Orthorhombic Pb3PSb from first principles

This crystal was derived from Ca3PBi (Pmm2; itself a randomly generated crystal) by replacing Bi by Sb, then replacing Ca by Pb.

The geometry is from PBEsol (VASP, 450 eV cutoff) under symmetry constraints. Values from the machine-learned potential PET-OMAD-S follow a separate relaxation.

Computing times, on virtual CPUs of a shared server
Method | k-points | One run
PBEsol (VASP) | 9×8×6 | 3.2 min on 1 CPU
r2SCAN (VASP) | 9×8×6 | 4.9 min on 1 CPU
PET-OMAD-S | n/a | under 1 s on 1 CPU
One run is the wall time to compute the 5-atom cell from scratch, at fixed geometry with those k-points, plus any analysis of its bands, orbitals and charges, which differs between methods.

The density of states is a broadened average over interpolated bands, and can be 20% or more from the value at the Fermi level itself. The formation energy's elemental references include orthorhombic P.

Property | PBEsol | PET-OMAD-S
Formation energy (eV/atom) | 0.193 | 0.204
Volume per atom (Å³) | 33.80 | 33.56
Density of states at E_F (states/eV per atom) | 0.33 | n/a

It has no band gap in PBEsol.

At 0 K, PET-OMAD-S finds almost no stiffness against one strain. In PBEsol it is unstable against its elements.

The crystal is orthorhombic, Pmm2 (No. 25), with a = 4.482 Å, b = 5.577 Å, c = 6.760 Å. Its sites are P 1b (0, 1/2, 0.361); Pb 1a (0, 0, 0.195), 1d (1/2, 1/2, 0.615), 1d (1/2, 1/2, 0.106); Sb 1c (1/2, 0, 0.867).